Relaxed structures: NiGaF6

In NiGaF6, one Ga atom in 4 was replaced by Zn, Ge or Cd. All runs used one cell of 32 atoms, in which the atoms and the lattice relaxed.

NiGaF6 (R-3), spin-polarized, relaxed in PBEsol:
{"group": "R-3", "cell": {"a": 4.887, "c": 12.98}, "sites": [["F", "18f", 0.0047, 0.375, 0.7497], ["Ga", "3b", 0, 0, 0.5], ["Ni", "3a", 0, 0, 0]]}

Zn substituting for Ga in NiGaF6 (R-3), 1 in 4, spin-polarized, relaxed in PBEsol:
{"group": "R-3", "cell": {"a": 9.757, "c": 13.004}, "sites": [["F", "18f", 0.0007, 0.8161, 0.251], ["F", "18f", 0.0044, 0.3177, 0.2483], ["F", "18f", 0.0184, 0.8541, 0.9174], ["F", "18f", 0.0239, 0.1779, 0.4117], ["Ga", "9d", 0, 0.5, 0.5], ["Ni", "3a", 0, 0, 0], ["Ni", "9e", 0, 0.5, 0], ["Zn", "3b", 0, 0, 0.5]]}

Zn substituting for Ga in NiGaF6 (R-3), 1 in 4, spin-polarized, relaxed in r2SCAN (doubtful):
{"group": "R-3", "cell": {"a": 9.705, "c": 13.047}, "sites": [["F", "18f", 0.003, 0.3184, 0.251], ["F", "18f", 0.0032, 0.8185, 0.2505], ["F", "18f", 0.019, 0.8501, 0.9152], ["F", "18f", 0.0243, 0.1782, 0.4118], ["Ga", "9d", 0, 0.5, 0.5], ["Ni", "3a", 0, 0, 0], ["Ni", "9e", 0, 0.5, 0], ["Zn", "3b", 0, 0, 0.5]]}

Ge substituting for Ga in NiGaF6 (R-3), 1 in 4, spin-polarized, relaxed in PBEsol:
32
Lattice="-0.0048 -5.6573 -4.3462 -4.9028 2.8267 -4.3491 4.9025 2.8321 -4.3453" pbc="T T T"
Ga 2.433 -1.407 -10.855
F -0.957 -1.581 -9.799
F -0.993 1.568 -9.772
F 1.827 0.043 -9.736
Ni -0.018 -2.823 -8.683
Ni 4.884 -2.82 -8.681
Ni 2.435 1.422 -8.682
F -1.556 -3.011 -7.558
F 3.368 -2.987 -7.644
F -4.29 -1.384 -7.554
F 0.653 -1.317 -7.558
F 3.334 0.202 -7.644
F 0.782 1.256 -7.551
F -1.847 2.781 -7.61
F 0.858 4.455 -7.6
F -1.506 0.074 -7.541
Ga 2.433 -4.236 -6.508
Ge -0.016 0.006 -6.51
Ga 4.887 0.008 -6.508
F -0.814 -1.245 -5.468
F 1.474 -0.063 -5.478
F -0.684 1.328 -5.461
F 4.258 1.395 -5.465
F 1.524 3.022 -5.461
F -0.89 -4.444 -5.419
F 1.815 -2.77 -5.409
F -3.366 -0.191 -5.375
F -3.399 2.998 -5.375
Ni 2.436 -1.408 -4.335
F -1.859 -0.031 -3.283
F 0.962 -1.557 -3.247
F 0.925 1.592 -3.22

Ge substituting for Ga in NiGaF6 (R-3), 1 in 4, spin-polarized, relaxed in HSE06:
32
Lattice="-0.0033 -5.7662 -4.3612 -4.9863 2.877 -4.3569 4.9874 2.8813 -4.3552" pbc="T T T"
Ga 2.477 -1.441 -10.884
F -1.041 -1.657 -9.866
F -1.067 1.66 -9.786
F 1.941 0.059 -9.725
Ni -0.016 -2.882 -8.706
Ni 4.971 -2.88 -8.706
Ni 2.479 1.442 -8.703
F 3.476 -3.121 -7.704
F 3.43 0.281 -7.685
F -1.588 -3.162 -7.551
F -4.446 -1.391 -7.55
F 0.599 -1.321 -7.553
F -1.479 0.132 -7.572
F 0.843 1.21 -7.554
F -1.954 2.791 -7.647
F 0.89 4.618 -7.625
Ga 2.477 -4.321 -6.528
Ge -0.015 0.001 -6.526
Ga 4.972 0.003 -6.525
F -0.873 -1.208 -5.498
F 1.45 -0.131 -5.48
F -0.629 1.322 -5.499
F 4.416 1.393 -5.502
F 1.559 3.164 -5.501
F -0.919 -4.616 -5.427
F 1.924 -2.789 -5.404
F -3.459 -0.279 -5.367
F -3.505 3.123 -5.347
Ni 2.478 -1.438 -4.347
F 1.038 -1.658 -3.265
F -1.97 -0.057 -3.327
F 1.012 1.659 -3.186

Cd substituting for Ga in NiGaF6 (R-3), 1 in 4, spin-polarized, relaxed in PBEsol:
{"group": "R-3", "cell": {"a": 9.786, "c": 13.252}, "sites": [["Cd", "3b", 0, 0, 0.5], ["F", "18f", 0.0017, 0.1862, 0.7479], ["F", "18f", 0.0112, 0.1827, 0.4027], ["F", "18f", 0.0117, 0.3589, 0.9082], ["F", "18f", 0.025, 0.8589, 0.9187], ["Ga", "9d", 0, 0.5, 0.5], ["Ni", "3a", 0, 0, 0], ["Ni", "9e", 0, 0.5, 0]]}

Cd substituting for Ga in NiGaF6 (R-3), 1 in 4, spin-polarized, relaxed in r2SCAN (doubtful):
{"group": "R-3", "cell": {"a": 9.736, "c": 13.311}, "sites": [["Cd", "3b", 0, 0, 0.5], ["F", "18f", 0.0011, 0.8165, 0.2516], ["F", "18f", 0.0094, 0.3565, 0.9104], ["F", "18f", 0.0104, 0.1826, 0.4021], ["F", "18f", 0.0266, 0.8556, 0.9165], ["Ga", "9d", 0, 0.5, 0.5], ["Ni", "3a", 0, 0, 0], ["Ni", "9e", 0, 0.5, 0]]}
